Relaxed surfaces of Nb5Si3 (I4/mcm)

Miller indices refer to the conventional cell with roughly a = 6.6 Å, c = 11.9 Å. A slab's termination, or an adsorbate's site, needn't be the most stable one. Unless it was free, the lattice is the bulk crystal's, which may come from another functional.

A (110) slab (60 Nb and 36 Si atoms), relaxed in r2SCAN+rVV10 with the first 38 atoms held:
96
Lattice="7.5338 0 0 3.5948 14.6324 0 0 0 28.7254" pbc="T T F"
Si 6.1 1.829 11.689
Si 7.897 9.145 11.689
Nb 1.842 4.398 12.038
Nb 4.621 6.576 12.038
Nb 3.64 11.714 12.038
Nb 6.418 13.893 12.038
Nb 0 0 12.816
Si 2.333 1.829 12.816
Nb 4.666 3.658 12.816
Si 6.998 5.487 12.816
Nb 1.797 7.316 12.816
Si 4.13 9.145 12.816
Nb 6.463 10.974 12.816
Si 8.796 12.803 12.816
Nb 4.71 0.74 13.594
Nb 7.489 2.918 13.594
Nb 6.508 8.056 13.594
Nb 9.286 10.235 13.594
Si 3.231 5.487 13.943
Si 5.029 12.803 13.943
Nb 1.869 0.477 15.14
Si 6.838 0.887 15.14
Si 5.361 2.771 15.14
Nb 2.796 3.181 15.14
Nb 5.575 5.359 15.14
Nb 8.422 5.615 15.14
Nb 3.667 7.793 15.14
Si 8.636 8.203 15.14
Si 7.158 10.087 15.14
Nb 4.594 10.497 15.14
Nb 7.372 12.676 15.14
Nb 10.219 12.931 15.14
Si 3.231 5.487 16.338
Si 5.029 12.803 16.338
Nb 4.71 0.74 16.687
Nb 7.489 2.918 16.687
Nb 6.508 8.056 16.687
Nb 9.286 10.235 16.687
Nb 4.706 0.734 7.711
Nb 6.503 8.05 7.711
Si 2.376 1.826 8.205
Nb 4.536 3.651 8.191
Si 7.007 5.53 8.207
Nb 9.296 7.193 8.19
Si 4.173 9.142 8.205
Nb 6.333 10.967 8.191
Si 8.805 12.846 8.207
Nb 11.093 14.509 8.19
Si 6.317 1.999 9.098
Nb 1.718 4.299 9.094
Nb 4.671 6.615 9.078
Si 8.114 9.315 9.098
Nb 3.515 11.615 9.094
Nb 6.468 13.931 9.078
Nb 0.916 1.665 10.514
Nb 3.801 1.938 10.513
Nb 6.5 4.151 10.514
Si 3.941 4.515 10.472
Si 2.458 6.408 10.472
Nb 7.456 6.887 10.514
Nb 2.714 8.981 10.514
Nb 5.598 9.255 10.513
Nb 8.298 11.467 10.514
Si 5.738 11.831 10.472
Si 4.255 13.724 10.472
Nb 9.253 14.203 10.514
Si 2.328 1.832 17.436
Si 7.001 5.482 17.435
Si 4.126 9.148 17.436
Si 8.798 12.798 17.435
Nb 4.655 3.673 17.496
Nb 1.809 7.302 17.496
Nb 6.452 10.989 17.496
Nb 3.607 14.618 17.496
Nb 1.847 4.401 18.34
Nb 4.614 6.571 18.253
Nb 3.644 11.717 18.34
Nb 6.412 13.887 18.253
Si 6.124 1.848 18.591
Si 7.921 9.164 18.591
Nb 3.786 1.976 19.621
Nb 7.489 6.863 19.621
Nb 5.584 9.292 19.621
Nb 9.286 14.179 19.621
Nb 0.919 1.63 19.666
Nb 6.468 4.161 19.666
Nb 2.716 8.946 19.666
Nb 8.265 11.478 19.666
Si 3.965 4.568 20.031
Si 2.514 6.418 20.031
Si 5.762 11.884 20.031
Si 4.312 13.734 20.031
Nb 5.011 6.883 20.873
Nb 6.809 14.199 20.873
Si 6.098 1.827 20.965
Si 7.895 9.143 20.965

A (103) slab (40 Nb and 24 Si atoms), relaxed in r2SCAN+rVV10 with the first 24 atoms held:
64
Lattice="6.5739 0 0 -3.287 11.5059 0 0 0 28.0215" pbc="T T F"
Nb 0 6.11 11.727
Nb -1.094 8.899 12.11
Si 2.44 5.384 12.163
Nb 5.48 1.446 12.471
Si 3.287 10.454 12.574
Nb 2.193 7.957 12.676
Nb 2.193 0.503 13.038
Si -0.847 4.018 12.984
Nb 3.287 3.293 13.421
Nb 4.38 6.082 13.803
Si 0.847 2.567 13.857
Nb 1.094 10.135 14.165
Si 0 7.637 14.267
Nb 1.094 5.14 14.37
Si 4.133 1.201 14.678
Nb -2.193 9.192 14.731
Nb 0 0.476 15.114
Nb 5.48 3.265 15.497
Si -0.847 11.256 15.55
Nb 2.193 7.318 15.858
Si 3.287 4.82 15.961
Nb 2.193 2.323 16.064
Nb -1.094 6.375 16.425
Si 2.44 9.89 16.372
Si 3.322 7.435 7.605
Nb -2.066 9.768 7.559
Si 0.926 0.976 7.692
Nb 4.148 4.744 8.073
Nb 1.154 8.962 8.072
Nb 3.314 0.329 8.423
Si 2.474 11.095 8.487
Nb 2.174 2.975 8.83
Si -0.006 4.595 9.219
Nb -1.123 7.047 9.172
Nb 5.53 2.09 9.255
Nb 2.189 6.076 9.576
Si -0.771 9.679 9.633
Nb 3.305 8.964 9.985
Nb 1.092 0.226 10.372
Si 0.866 8.183 10.473
Nb 4.369 4.25 10.788
Si 3.316 1.737 10.876
Nb 1.154 10.79 10.936
Nb 1.102 3.293 11.35
Si 4.107 6.839 11.294
Nb -0.013 9.163 16.82
Nb 4.408 0.502 17.187
Si 4.093 8.45 17.3
Si 0.035 2.048 17.64
Nb 1.124 4.476 17.603
Nb -2.213 11.06 17.75
Si 0.824 7.006 17.998
Nb 4.423 3.578 18.137
Nb 3.277 6.313 18.515
Nb 2.031 9.102 18.823
Nb 2.302 1.746 19.113
Si -0.882 5.612 19.16
Nb -0.988 8.229 19.31
Si -0.033 10.691 19.289
Nb 5.519 0.752 19.611
Si 2.571 4.225 19.991
Nb 0.091 3.415 20.097
Nb 1.241 6.382 20.373
Si 4.227 2.646 20.69
